Relaxed structures: ZnS0.625Se0.375/Zn0.5625Mg0.4375S0.625Se0.375 on Zn0.5625Mg0.4375S0.625Se0.375(001)

Each layer is strained to the substrate's lattice, and an alloy is one quasirandom cell.

Bulk ZnS0.625Se0.375, strained in its (001) plane (ZnS0.625Se0.375), relaxed in r2SCAN+rVV10:
{"group": "Pm", "cell": {"a": 7.915, "b": 7.915, "c": 10.636, "beta": 90.0}, "sites": [["S", "1a", 0.2472, 0, 0.4338], ["S", "1a", 0.2476, 0, 0.9412], ["S", "1a", 0.753, 0, 0.4342], ["S", "1b", 0.2467, 0.5, 0.4334], ["S", "2c", 0.0025, 0.2473, 0.1913], ["S", "2c", 0.003, 0.2473, 0.6833], ["S", "2c", 0.4973, 0.2474, 0.1911], ["Se", "1a", 0.7521, 0, 0.9415], ["Se", "1b", 0.2477, 0.5, 0.9405], ["Se", "1b", 0.7523, 0.5, 0.9411], ["Se", "1b", 0.7527, 0.5, 0.4341], ["Se", "2c", 0.4975, 0.2472, 0.6847], ["Zn", "1a", 0.0007, 0, 0.5587], ["Zn", "1a", 0.0084, 0, 0.0696], ["Zn", "1a", 0.4914, 0, 0.0671], ["Zn", "1a", 0.4997, 0, 0.5489], ["Zn", "1b", 0.0005, 0.5, 0.076], ["Zn", "1b", 0.0084, 0.5, 0.5649], ["Zn", "1b", 0.4909, 0.5, 0.5554], ["Zn", "1b", 0.4994, 0.5, 0.0731], ["Zn", "2c", 0.2418, 0.2413, 0.8139], ["Zn", "2c", 0.2491, 0.2494, 0.3138], ["Zn", "2c", 0.7507, 0.2415, 0.3078], ["Zn", "2c", 0.7587, 0.2495, 0.8076]]}

Bulk Zn0.5625Mg0.4375S0.625Se0.375, strained in its (001) plane (7 Mg, 10 S, 6 Se and 9 Zn atoms), relaxed in r2SCAN+rVV10:
32
Lattice="7.9154 0 0 0 7.9154 0 0 0 11.1799" pbc="T T T"
Zn 3.927 4.05 0.732
Zn 3.916 7.823 0.719
Mg 0.051 3.985 0.798
Zn 0.041 7.884 0.773
S 1.995 7.83 2.067
Se 5.917 7.899 2.127
S 2.063 4.047 2.162
Se 5.865 3.976 2.223
Mg 2.064 1.948 3.436
Zn 1.997 5.98 3.504
Zn 5.856 1.942 3.573
Zn 5.92 5.98 3.616
S 0.023 6 4.83
S 3.984 1.909 4.939
Se 7.886 1.935 4.912
S 3.933 6.005 4.856
Mg 3.982 3.985 6.233
Zn 3.965 7.881 6.243
Mg 7.898 4.065 6.304
Zn 7.9 7.829 6.286
S 1.996 7.887 7.535
S 2.005 3.979 7.636
S 5.907 7.816 7.595
S 5.911 4.035 7.713
Mg 1.992 1.949 8.962
Mg 5.913 1.937 8.983
Mg 2.062 5.962 9.025
Zn 5.855 5.962 9.057
Se 7.87 5.986 10.438
Se 0.009 1.926 10.516
S 4.002 5.94 10.508
Se 3.938 1.976 10.577

A superlattice of the two layers (9 Mg, 32 S, 16 Se and 39 Zn atoms), relaxed in r2SCAN:
96
Lattice="7.9154 0 0 0 7.9154 0 0 0 32.7233" pbc="T T T"
Zn 0.02 4.003 0.681
Zn 3.969 3.973 0.677
Zn 0.017 7.864 0.659
Zn 3.967 7.9 0.672
S 5.956 7.906 1.943
S 1.983 0.001 1.952
S 1.99 3.961 1.978
S 5.955 3.967 1.968
Zn 5.952 1.964 3.245
Zn 1.943 5.953 3.241
Zn 5.994 5.951 3.242
Zn 1.982 1.966 3.259
S 3.969 1.951 4.55
S 0.006 1.957 4.55
S 0.01 5.965 4.573
Se 3.967 5.963 4.608
Zn 0.005 3.953 5.802
Zn 0.005 0.013 5.907
Zn 3.962 3.874 5.878
Zn 3.962 0.082 5.984
S 1.959 0.031 7.254
S 5.964 0.031 7.25
Se 1.958 3.939 7.264
Se 5.965 3.939 7.261
Zn 1.972 6.011 8.586
Zn 5.943 6.011 8.579
Zn 1.906 1.919 8.656
Zn 6.008 1.918 8.651
Se 3.959 1.966 10.005
S 7.911 1.958 10.021
Se 3.96 5.956 10.012
Se 7.91 5.958 10.027
Zn 7.902 0.071 11.409
Zn 7.902 3.886 11.366
Zn 3.958 3.954 11.43
Zn 3.959 0.009 11.451
S 1.963 0.031 12.696
S 5.939 0.032 12.723
S 1.951 3.935 12.684
S 5.95 3.931 12.709
Zn 1.905 5.943 13.925
Zn 1.978 1.98 14.018
Zn 5.994 5.941 13.954
Zn 5.917 1.979 14.061
S 0.01 1.939 15.317
Se 3.937 5.923 15.299
S 0.003 5.983 15.286
S 3.925 1.996 15.358
Zn 0.044 7.908 16.63
Zn 3.887 0.034 16.666
Zn 3.894 3.931 16.725
Mg 0.053 3.973 16.672
Se 5.928 0.005 18.031
S 1.96 7.865 18.002
S 2.015 4.009 18.117
Se 5.885 3.955 18.141
Mg 2.031 1.938 19.422
Zn 1.983 5.98 19.419
Zn 5.877 1.937 19.519
Zn 5.917 5.982 19.516
S 0.01 5.996 20.77
S 3.929 6 20.778
S 3.988 1.912 20.879
Se 7.874 1.937 20.905
Mg 3.973 3.988 22.183
Zn 3.964 7.876 22.183
Mg 7.89 4.076 22.279
Zn 7.89 7.816 22.253
S 1.998 7.878 23.493
S 2.004 3.978 23.602
S 5.898 7.817 23.562
S 5.898 4.034 23.681
Mg 1.989 1.941 24.923
Mg 5.918 1.937 24.961
Mg 2.061 5.961 24.995
Zn 5.855 5.963 25.032
Se 7.874 5.99 26.418
Se 0.015 1.914 26.495
Se 3.936 1.967 26.549
S 3.999 5.947 26.479
Mg 0.051 3.98 27.948
Zn 3.929 4.052 27.879
Zn 3.923 7.82 27.896
Zn 0.045 7.879 27.96
S 2.065 4.048 29.301
S 2.006 7.814 29.265
Se 5.917 7.885 29.335
Se 5.866 3.978 29.367
Mg 2.102 1.968 30.583
Zn 5.853 1.967 30.744
Zn 2.006 5.938 30.702
Zn 5.925 5.938 30.821
Se 0.004 1.982 32.03
S 0.035 5.93 32.042
S 3.986 1.973 32.128
S 3.937 5.942 32.083
